Relaxed point defects in Cd2TeSe (P-4m2)

Each is one defect in a periodic cell, named by the atoms that it adds and removes. Nearby atoms may have rearranged, and its site needn't be the most stable one. Unless it was free, the lattice is the bulk crystal's, which may come from another functional.

One interstitial As atom (AsCd32Se16Te16, net moment 1 μB), relaxed in r2SCAN+rVV10 with the lattice free:
65
Lattice="-9.0141 -8.9751 0.0201 -9.0714 9.032 -0.0281 0.0805 -26.977 -12.453" pbc="T T T"
Te -13.477 -22.523 -12.451
Te -8.982 -17.966 -12.46
Cd -9.462 -15.662 -10.959
Cd -12.956 -24.778 -10.853
Cd -8.776 -24.741 -10.875
Cd -8.968 -29.225 -10.833
Cd -4.471 -24.771 -10.834
Cd -9.003 -20.252 -10.809
Cd -4.448 -20.268 -10.804
Cd -13.521 -20.243 -10.809
Se -7.22 -14.666 -9.995
Se -6.731 -20.386 -9.392
Se -11.255 -20.264 -9.362
Se -2.189 -20.271 -9.359
Se -15.791 -19.98 -9.409
Se -10.866 -24.77 -9.259
Se -6.643 -24.702 -9.335
Se -11.43 -15.753 -9.261
As -5.774 -16.23 -9.03
Cd -11.225 -22.5 -7.889
Cd -11.285 -18.052 -7.877
Cd -2.173 -18.049 -7.856
Cd -15.79 -17.834 -7.865
Cd -11.294 -13.448 -7.887
Cd -6.728 -22.525 -7.829
Cd -6.775 -18.289 -7.789
Cd -6.87 -13.128 -7.842
Te -4.541 -13.565 -6.321
Te -9.026 -18.031 -6.197
Te -13.537 -13.503 -6.197
Te -9.063 -13.482 -6.172
Te -13.493 -9.121 -6.195
Te -9 -9.016 -6.192
Te -4.521 -9.025 -6.233
Te -9.046 -4.505 -6.226
Cd -13.574 -6.797 -4.65
Cd -4.543 -11.318 -4.627
Cd -8.969 -15.764 -4.534
Cd -13.481 -11.306 -4.456
Cd -8.998 -11.245 -4.488
Cd -9.036 -6.752 -4.543
Cd -4.489 -6.783 -4.55
Cd -8.985 -2.269 -4.549
Se -11.335 -2.226 -3.26
Se -11.33 -6.757 -3.167
Se -6.729 -11.248 -3.083
Se -6.761 -6.766 -3.117
Se -2.227 -6.777 -3.131
Se -15.786 -6.743 -3.141
Se -6.751 -2.311 -3.088
Se -11.233 -11.251 -3.044
Cd -11.416 -4.448 -1.831
Cd -11.3 -0.028 -1.764
Cd -11.254 -8.969 -1.656
Cd -15.81 -4.482 -1.698
Cd -2.261 -4.539 -1.66
Cd -6.76 -0.024 -1.709
Cd -6.733 -8.976 -1.635
Cd -6.79 -4.567 -1.596
Te -9.189 -4.43 -0.156
Te -9.042 -0.007 -0.083
Te -9.05 4.496 -0.057
Te -13.561 -4.511 -0.025
Te -4.509 -0.051 -0.028
Te -13.508 -0.036 -0.045
